Relaxed crystal structures

Li3Ni2SbO6 (C2/m), relaxed in PBE:
{"group": "C2/m", "cell": {"a": 5.231, "b": 9.064, "c": 5.184, "beta": 109.6}, "sites": [["Li", "2a", 0, 0, 0], ["Li", "4g", 0, 0.3221, 0], ["Ni", "4h", 0, 0.1663, 0.5], ["Sb", "2d", 0, 0.5, 0.5], ["O", "4i", 0.2545, 0, 0.7282], ["O", "8j", 0.2375, 0.3395, 0.7334]]}

MnSbO4 (I41md), relaxed in PBE:
{"group": "I4_1md", "cell": {"a": 6.673, "c": 6.176}, "sites": [["Mn", "4a", 0, 0, 0], ["Sb", "4a", 0, 0, 0.5149], ["O", "8b", 0, 0.3073, 0.0148], ["O", "8b", 0, 0.3083, 0.5096]]}

Sr2MnSbO6 (I4/m), relaxed in PBE:
{"group": "I4/m", "cell": {"a": 5.485, "c": 8.551}, "sites": [["Sr", "4d", 0, 0.5, 0.25], ["Mn", "2a", 0, 0, 0], ["Sb", "2b", 0, 0, 0.5], ["O", "4e", 0, 0, 0.2675], ["O", "8h", 0.191, 0.2948, 0]]}

VSbO4 (I41md), relaxed in PBE:
{"group": "I4_1md", "cell": {"a": 6.608, "c": 6.264}, "sites": [["V", "4a", 0, 0, 0], ["Sb", "4a", 0, 0, 0.5118], ["O", "8b", 0, 0.3019, 0.0117], ["O", "8b", 0, 0.3089, 0.5054]]}

MnSbO3 (C2/c), relaxed in PBE:
{"group": "C2/c", "cell": {"a": 9.494, "b": 5.792, "c": 9.866, "beta": 107.94}, "sites": [["Sb", "8f", 0.1449, 0.1786, 0.1427], ["Mn", "4e", 0, 0.2241, 0.75], ["Mn", "4d", 0.25, 0.25, 0.5], ["O", "8f", 0.0986, 0.1698, 0.5954], ["O", "8f", 0.1493, 0.5613, 0.3548], ["O", "8f", 0.3554, 0.5454, 0.1606]]}

Cr2VSbO8 (Imm2), relaxed in PBE:
{"group": "Imm2", "cell": {"a": 6.513, "b": 6.485, "c": 5.969}, "sites": [["Cr", "2a", 0, 0, 0], ["Sb", "2a", 0, 0, 0.5044], ["Cr", "2b", 0, 0.5, 0.252], ["V", "2b", 0, 0.5, 0.7737], ["O", "4d", 0, 0.3032, -0.0127], ["O", "4d", 0, 0.3139, 0.5098], ["O", "4c", 0.8011, 0, 0.7567], ["O", "4c", 0.8019, 0, 0.2485]]}

Mn2NbSbO8 (Imm2), relaxed in PBE:
{"group": "Imm2", "cell": {"a": 6.745, "b": 6.763, "c": 6.012}, "sites": [["Mn", "2a", 0, 0, 0], ["Sb", "2a", 0, 0, 0.5077], ["Mn", "2b", 0, 0.5, 0.2538], ["Nb", "2b", 0, 0.5, 0.768], ["O", "4d", 0, 0.3139, 0.0109], ["O", "4d", 0, 0.3058, 0.5064], ["O", "4c", 0.8097, 0, 0.763], ["O", "4c", 0.8055, 0, 0.2534]]}

Li2FeSbO6 (R3), relaxed in PBE:
{"group": "R3", "cell": {"a": 5.053, "c": 13.215}, "sites": [["Li", "3a", 0, 0, 0.29], ["Li", "3a", 0, 0, 0.7952], ["Fe", "3a", 0, 0, 0.0058], ["Sb", "3a", 0, 0, 0.5082], ["O", "9b", 0.0389, 0.3281, 0.0775], ["O", "9b", 0.6391, 0.9531, 0.5819]]}
